Relaxed surfaces of La4GeI5 (C2/m)

Miller indices refer to the conventional cell with roughly a = 20.0 Å, b = 4.4 Å, c = 9.2 Å, beta = 102.8°. A slab's termination, or an adsorbate's site, needn't be the most stable one. Unless it was free, the lattice is the bulk crystal's, which may come from another functional.

A (100) slab (2 Ge, 10 I and 8 La atoms), relaxed in r2SCAN+rVV10:
20
Lattice="4.3925 0 0 0 9.1104 0 0 0 31.7586" pbc="T T F"
I 0 0.073 7.771
I 0 4.49 7.754
La 2.196 6.837 8.252
I 2.196 2.273 11.069
La 0 4.818 11.062
Ge 2.196 6.827 11.122
La 0 8.836 11.095
La 2.196 6.836 14.029
I 0 4.389 14.341
I 0 0.1 14.355
I 2.196 2.201 17.403
I 2.196 7.022 17.418
La 0 4.575 17.73
Ge 0 4.584 20.636
I 0 0.027 20.689
La 2.196 2.575 20.664
La 2.196 6.593 20.697
La 0 4.574 23.507
I 2.196 2.227 23.988
I 2.196 6.921 24.004

A (001) slab (4 Ge, 20 I and 16 La atoms), relaxed in r2SCAN+rVV10:
40
Lattice="8.7849 0 0 2.1962 9.8262 0 0 0 33.3679" pbc="T T F"
I 8.784 1.059 7.892
I 2.187 4.765 9.192
I 6.598 4.768 9.195
La 2.099 1.684 10.282
La 6.686 1.685 10.282
I 4.38 8.216 10.638
I 8.798 8.216 10.635
La 4.39 4.95 11.572
La 8.788 4.966 11.601
Ge 4.392 2.102 12.193
Ge 8.785 2.12 12.282
La 6.59 9.104 12.915
La 2.194 9.1 12.953
I 2.208 5.84 13.891
I 6.577 5.843 13.883
La 2.213 2.548 14.21
La 6.572 2.548 14.209
I 4.406 9.302 15.322
I 8.771 9.302 15.323
I 4.393 3.158 16.694
I 8.784 3.156 16.674
I 2.182 6.838 18.046
I 6.603 6.839 18.045
La 2.18 3.766 19.158
La 6.605 3.766 19.159
I 2.184 0.474 19.477
I 6.6 0.471 19.485
La 4.394 7.04 20.415
La 8.783 7.036 20.453
Ge 4.392 4.194 21.086
Ge 8.785 4.212 21.175
La 4.389 1.348 21.766
La 8.788 1.364 21.796
I 2.209 7.924 22.73
I 6.576 7.924 22.733
La 2.294 4.63 23.086
La 6.491 4.629 23.086
I 2.206 1.549 24.176
I 6.579 1.547 24.172
I 4.393 5.255 25.476

A (401) slab (3 Ge, 15 I and 12 La atoms), relaxed in r2SCAN+rVV10 with the first 17 atoms held:
30
Lattice="4.3925 0 0 2.1962 22.6114 0 0 0 31.2899" pbc="T T F"
La 4.392 3.963 12.67
La 2.196 11.65 12.999
I 2.196 6.285 13.719
I 4.392 14.004 13.734
I 2.196 21.177 13.703
La 2.196 0.919 14.439
La 4.392 8.606 14.768
I 4.392 17.909 15.524
Ge 2.196 10.413 15.645
I 4.392 2.916 15.766
La 4.392 12.219 16.522
La 2.196 19.906 16.851
I 4.392 6.821 17.555
I 2.196 14.541 17.571
I 4.392 22.26 17.586
La 2.196 9.175 18.29
La 4.392 16.862 18.62
I 4.392 1.566 7.756
La 2.196 3.434 9.231
I 4.392 5.742 9.84
I 4.392 20.739 9.826
La 4.392 0.254 10.835
I 4.392 9.714 11.607
Ge 2.196 2.13 11.788
Ge 2.196 18.671 19.463
I 4.392 11.11 19.691
La 4.392 20.397 20.31
I 4.392 15.162 21.512
La 2.196 17.495 22.068
I 4.392 19.473 23.487

A (201) slab (3 Ge, 15 I and 12 La atoms), relaxed in r2SCAN+rVV10 with the first 19 atoms held:
30
Lattice="4.3925 0 0 2.1962 14.8632 0 0 0 35.4283" pbc="T T F"
I 2.196 9.988 12.769
La 4.392 0.606 13.169
I 4.392 6.359 13.68
La 4.392 12.07 14.089
I 2.196 2.576 14.784
La 2.196 7.945 15.48
I 2.196 13.655 15.888
La 4.392 4.546 16.399
I 4.392 10.027 16.8
Ge 2.196 6.064 17.714
I 4.392 2.1 18.629
La 4.392 7.581 19.029
I 4.392 13.335 19.54
La 2.196 4.183 19.949
I 2.196 9.551 20.644
La 4.392 0.057 21.34
I 4.392 5.768 21.748
La 4.392 11.522 22.259
I 2.196 2.14 22.66
I 2.196 14.21 7.793
La 2.196 0.889 9.679
La 2.196 12.493 10.623
I 4.392 3 10.817
Ge 4.392 13.94 11.887
Ge 2.196 13.06 23.591
I 4.392 9.071 24.524
La 4.392 14.628 24.996
La 2.196 11.131 25.721
I 4.392 1.564 26.509
I 4.392 12.56 27.623
